Relaxed structures: NaSbO3/PbTiO3 on LaGaO3(001)

Each layer is strained to the substrate's lattice, and an alloy is one ordered cell. In a superlattice, the layers' middles were held while the interfaces relaxed.

Bulk PbTiO3, strained in its (001) plane, started from a⁻a⁻c⁺ tilts (PbTiO3), relaxed in r2SCAN:
{"group": "Pnma", "cell": {"a": 5.509, "b": 7.938, "c": 5.509}, "sites": [["O", "4c", 0.0003, 0.25, 0.0157], ["O", "8d", 0.2399, 0.0076, 0.7399], ["Pb", "4c", 0.0011, 0.75, 0.5004], ["Ti", "4a", 0, 0, 0]]}

A superlattice of the two layers (11 Na, 72 O, 13 Pb, 11 Sb and 13 Ti atoms), relaxed in r2SCAN:
120
Lattice="5.509 0 0 0 5.509 0 0 -0.0014 46.8406" pbc="T T T"
Sb 0.007 5.493 0.027
Ti 2.76 2.721 0.1
O 4.005 1.264 0.199
O 4.237 4.011 0.19
O 0.452 0.092 1.937
Na 5.496 2.621 1.868
O 2.373 2.819 1.92
Na 2.788 5.348 1.87
O 3.904 1.149 3.492
O 4.361 3.91 3.484
Sb 5.504 0 3.839
Sb 2.759 2.752 3.835
O 1.154 1.587 4.172
O 1.598 4.34 4.166
Na 2.71 0.189 5.728
O 3.249 2.632 5.738
Na 0.045 2.945 5.73
O 5.015 5.383 5.74
O 1.157 1.588 7.295
O 1.597 4.342 7.295
Sb 0 0 7.64
Sb 2.755 2.755 7.64
O 3.912 1.167 7.985
O 4.352 3.921 7.985
O 0.489 0.119 9.55
Na 5.465 2.564 9.55
O 2.266 2.874 9.55
Na 2.798 5.319 9.55
O 3.912 1.167 11.115
O 4.352 3.921 11.115
Sb 0 0 11.46
Sb 2.755 2.755 11.46
O 1.157 1.588 11.805
O 1.597 4.342 11.805
Na 2.711 0.19 13.37
O 3.243 2.635 13.37
Na 0.044 2.945 13.37
O 5.02 5.39 13.37
O 1.155 1.587 14.925
O 1.599 4.345 14.95
Sb 5.504 0.002 15.274
Sb 2.755 2.75 15.274
O 3.906 1.161 15.617
O 4.351 3.919 15.624
O 0.458 0.146 17.182
Na 5.475 2.577 17.19
O 2.282 2.833 17.179
Na 2.777 5.316 17.176
O 3.875 1.129 18.814
O 4.345 3.911 18.772
Sb 2.745 2.747 19.092
Sb 5.504 5.5 19.091
O 1.607 4.358 19.302
O 1.122 1.615 19.424
O 3.065 2.722 21.023
O 5.265 5.406 21.031
Pb 2.754 0.1 21.216
Na 0.009 2.869 21.236
O 1.329 1.377 22.898
O 1.396 4.11 22.932
Ti 0.007 0.101 23.023
Ti 2.783 2.866 23.023
O 4.067 1.283 23.126
O 4.162 4.064 23.145
Pb 2.796 0.181 25.023
O 2.647 2.672 24.994
Pb 0.044 2.937 24.974
O 0.095 5.449 24.994
O 4.138 1.34 26.941
O 4.117 4.101 26.937
Ti 0.025 0.096 26.98
O 1.425 1.289 27.035
Ti 2.759 2.851 26.98
O 1.323 4.04 27.022
Pb 2.776 0.118 28.969
O 2.789 2.705 28.966
Pb 0 2.874 28.962
O 5.472 5.454 28.967
Ti 0 -0.001 30.945
O 4.018 1.263 30.947
O 1.263 1.491 30.943
Ti 2.755 2.754 30.945
O 4.246 4.017 30.947
O 1.491 4.245 30.943
O 0.003 -0.001 32.932
Pb 2.754 -0.001 32.932
Pb 0 2.754 32.932
O 2.751 2.754 32.932
Ti 0 -0.001 34.919
O 1.491 1.262 34.921
O 4.246 1.491 34.917
Ti 2.755 2.754 34.919
O 1.263 4.017 34.921
O 4.018 4.245 34.917
Pb 2.755 -0.001 36.906
O 5.506 -0.001 36.906
Pb 0 2.754 36.906
O 2.758 2.754 36.906
O 4.051 1.341 38.916
O 1.257 1.522 38.863
Ti 2.762 2.682 38.912
O 4.191 4.112 38.924
O 1.464 4.274 38.85
Ti 0.023 5.443 38.861
O 0.067 0.064 40.885
Pb 0.076 2.61 40.869
O 2.642 2.84 40.858
Pb 2.796 5.338 40.864
O 4.146 1.44 42.774
O 4.079 4.216 42.775
Ti 0.008 5.445 42.804
O 1.347 1.434 42.937
Ti 2.8 2.68 42.926
O 1.353 4.182 42.946
Pb 0.065 2.697 44.813
O 2.892 2.797 44.833
Pb 2.762 5.414 44.805
O 5.301 0.045 44.877
O 1.261 1.502 46.623
O 1.491 4.234 46.613
